Relaxed point defects in Mg30CdZnO32 (P4/mmm)

Each is one defect in a periodic cell, named by the atoms that it adds and removes. Nearby atoms may have rearranged, and its site needn't be the most stable one. Unless it was free, the lattice is the bulk crystal's, which may come from another functional.

One Cd vacancy (Cd3Mg120O128Zn4, charge -2), relaxed in r2SCAN:
255
Lattice="8.4554 8.4554 -8.4581 8.4554 -8.4554 -8.4581 -8.4554 8.4554 -8.4581" pbc="T T T"
Mg 8.456 6.411 -23.19
Mg 6.411 8.456 -23.19
Zn 4.246 4.246 -21.145
Mg 8.455 4.246 -21.145
O 8.455 6.211 -21.145
Mg 6.414 6.414 -21.145
Mg 4.246 8.455 -21.145
O 6.21 8.455 -21.145
Mg 8.455 6.411 -19.1
Mg 6.411 8.455 -19.1
Mg 4.228 2.119 -19.026
Mg 8.455 2.143 -19.011
Mg 12.683 2.119 -19.025
Mg 2.118 4.228 -19.025
O 4.227 4.227 -18.993
Mg 6.351 4.247 -19.04
O 8.455 4.222 -19.011
Mg 10.559 4.247 -19.04
O 6.339 6.339 -19.032
Mg 4.247 6.351 -19.04
Mg 2.143 8.455 -19.011
O 4.222 8.455 -19.011
Mg 4.247 10.559 -19.04
Mg 2.118 12.683 -19.025
Mg 0 0 -16.898
Mg 4.21 0 -16.899
Mg 12.701 0 -16.899
Mg 2.103 2.103 -16.897
O 4.228 2.116 -16.916
Mg 6.337 2.119 -16.916
O 8.455 2.13 -16.916
Mg 10.574 2.119 -16.916
O 12.683 2.116 -16.916
Mg 0 4.21 -16.899
O 2.116 4.228 -16.916
Mg 4.228 4.228 -16.916
O 6.339 4.228 -16.916
Mg 8.455 4.245 -16.934
O 10.572 4.228 -16.916
Mg 2.119 6.337 -16.916
O 4.228 6.339 -16.916
O 8.455 6.323 -16.91
Mg 6.352 6.352 -16.935
O 2.13 8.455 -16.916
Mg 4.245 8.455 -16.934
O 6.323 8.455 -16.91
Mg 2.119 10.574 -16.916
O 4.228 10.572 -16.916
Mg 0 12.701 -16.899
O 2.116 12.683 -16.916
O 0 0 -14.935
O 8.455 0 -14.922
O 0 8.455 -14.922
Mg 4.208 -2.104 -14.792
O 6.344 -2.114 -14.798
O 10.567 -2.114 -14.798
Mg 12.703 -2.104 -14.793
O 4.233 0 -14.822
Mg 6.312 0 -14.821
Mg 10.598 0 -14.821
O 12.677 0 -14.822
O 2.115 2.115 -14.8
Mg 4.208 2.104 -14.793
O 6.344 2.114 -14.798
Mg 8.455 2.138 -14.825
O 10.567 2.114 -14.798
Mg 12.702 2.104 -14.792
Mg -2.104 4.208 -14.793
O 0 4.234 -14.822
Mg 2.104 4.208 -14.792
O 4.228 4.228 -14.839
Mg 6.337 4.228 -14.807
O 8.455 4.227 -14.82
Mg 10.574 4.228 -14.807
O -2.113 6.344 -14.798
Mg 0 6.312 -14.821
O 2.114 6.344 -14.798
Mg 4.228 6.337 -14.807
O 6.342 6.342 -14.796
Mg 8.455 6.321 -14.83
Mg 2.138 8.455 -14.825
O 4.227 8.455 -14.82
Mg 6.321 8.455 -14.83
O -2.114 10.567 -14.798
Mg 0 10.599 -14.821
O 2.114 10.567 -14.798
Mg 4.228 10.574 -14.807
Mg -2.104 12.703 -14.793
O 0 12.677 -14.822
Mg 2.104 12.702 -14.792
Mg 2.045 0 -14.732
Mg 0 2.045 -14.732
Zn 4.209 -4.209 -12.687
O 8.455 -2.233 -12.687
O 4.233 -2.11 -12.687
Mg 6.313 -2.135 -12.687
Mg 10.598 -2.135 -12.687
O 12.678 -2.11 -12.687
Mg 2.041 -2.041 -12.687
O 2.245 0 -12.687
Mg 4.209 0 -12.687
O 6.223 0 -12.687
Cd 8.455 0 -12.687
O 10.688 0 -12.687
Mg -2.041 2.041 -12.688
Mg 2.041 2.041 -12.687
O 4.233 2.11 -12.687
Mg 6.313 2.135 -12.687
Mg 10.598 2.135 -12.687
O 12.678 2.11 -12.687
O 0 2.245 -12.687
O 8.455 2.233 -12.687
Zn -4.209 4.209 -12.687
O -2.11 4.233 -12.687
Mg 0 4.209 -12.687
O 2.11 4.233 -12.687
Zn 4.209 4.209 -12.687
O 6.353 4.228 -12.687
Mg 8.455 4.228 -12.687
O 10.558 4.229 -12.687
O 0 6.223 -12.687
O 8.455 6.223 -12.687
Mg -2.135 6.313 -12.687
Mg 2.135 6.313 -12.687
Mg 6.317 6.318 -12.687
O 4.228 6.353 -12.687
O -2.233 8.455 -12.687
Cd 0 8.455 -12.687
O 2.233 8.455 -12.687
Mg 4.228 8.455 -12.687
O 6.222 8.455 -12.687
Mg -2.135 10.598 -12.687
Mg 2.135 10.598 -12.687
O 4.228 10.558 -12.687
O 0 10.688 -12.687
O -2.11 12.678 -12.687
O 2.11 12.678 -12.687
Mg 6.337 -4.228 -10.567
O 8.455 -4.227 -10.554
O 2.115 -2.115 -10.574
Mg 4.208 -2.104 -10.582
O 6.344 -2.114 -10.576
O 10.566 -2.114 -10.576
Mg 2.045 0 -10.642
O 4.234 0 -10.553
Mg 6.312 0 -10.553
Mg 0 2.045 -10.642
O -2.115 2.115 -10.574
O 2.116 2.116 -10.574
Mg 4.208 2.104 -10.582
O 6.344 2.114 -10.576
O 10.567 2.114 -10.576
Mg -2.104 4.208 -10.582
O 0 4.234 -10.553
Mg 2.104 4.208 -10.582
Mg 6.337 4.228 -10.568
O 8.455 4.227 -10.554
Mg -4.228 6.337 -10.567
O -2.114 6.344 -10.576
Mg 0 6.312 -10.553
O 2.113 6.344 -10.576
Mg 4.228 6.337 -10.567
O 6.341 6.342 -10.578
O -4.227 8.455 -10.554
O 4.227 8.455 -10.554
O -2.113 10.567 -10.576
O 2.114 10.567 -10.576
Mg 8.455 -6.321 -10.544
O 4.228 -4.228 -10.535
Mg 8.455 -2.138 -10.549
O 8.455 0 -10.452
Mg 8.456 2.138 -10.549
O -4.228 4.228 -10.535
O 4.228 4.228 -10.535
Mg 8.455 6.321 -10.544
Mg -6.321 8.455 -10.545
Mg -2.138 8.455 -10.549
O 0 8.455 -10.452
Mg 2.138 8.455 -10.549
Mg 6.321 8.455 -10.544
O 0 0 -10.439
O 8.455 -6.323 -8.464
Mg 4.228 -4.228 -8.458
O 6.339 -4.228 -8.458
Mg 2.103 -2.103 -8.477
O 4.228 -2.116 -8.458
Mg 6.337 -2.119 -8.458
O 8.455 -2.13 -8.458
Mg 0 0 -8.476
O 2.132 0 -8.451
Mg 4.21 0 -8.476
O 6.326 0 -8.458
Mg 8.455 0 -8.458
Mg -2.104 2.103 -8.477
O 0 2.132 -8.452
Mg 2.103 2.103 -8.477
O 4.228 2.116 -8.458
Mg 6.337 2.119 -8.458
O 8.455 2.13 -8.458
Mg -4.228 4.228 -8.458
O -2.116 4.228 -8.458
Mg 0 4.21 -8.476
O 2.116 4.228 -8.458
Mg 4.228 4.228 -8.458
O 6.339 4.228 -8.458
O -4.228 6.339 -8.458
Mg -2.119 6.337 -8.458
O 0 6.326 -8.458
Mg 2.119 6.337 -8.458
O 4.227 6.339 -8.458
O 8.455 6.323 -8.465
O -6.323 8.455 -8.464
O -2.13 8.455 -8.458
Mg 0 8.455 -8.458
O 2.13 8.455 -8.458
O 6.323 8.455 -8.465
Mg 6.352 -6.352 -8.439
Mg -6.352 6.352 -8.439
Mg 6.352 6.352 -8.439
O 0 0 -6.463
O 4.227 -4.227 -6.381
Mg 2.134 0 -6.372
O 4.228 0 -6.362
Mg 6.317 0 -6.367
Mg 0 2.134 -6.372
O -4.227 4.227 -6.381
O 0 4.228 -6.362
O 4.227 4.227 -6.381
Mg 0 6.317 -6.367
O 6.34 -6.34 -6.343
O 2.114 -2.114 -6.338
Mg 4.227 -2.119 -6.349
O -2.114 2.114 -6.338
O 2.114 2.114 -6.338
Mg 4.227 2.118 -6.349
Mg -2.119 4.227 -6.349
Mg 2.118 4.227 -6.349
O -6.34 6.34 -6.343
O 6.34 6.34 -6.342
Mg 2.138 -2.138 -4.229
O 4.227 -2.102 -4.229
Cd 0 0 -4.229
O 2.233 0 -4.229
Mg 4.227 0 -4.229
Mg -2.138 2.138 -4.229
Mg 2.138 2.138 -4.229
O 4.227 2.102 -4.229
O 0 2.233 -4.229
O -2.102 4.227 -4.229
Mg 0 4.228 -4.229
O 2.102 4.227 -4.229
O 2.113 -2.114 -2.121
O -2.114 2.114 -2.121
O 2.114 2.114 -2.12
O 0 0 -1.995
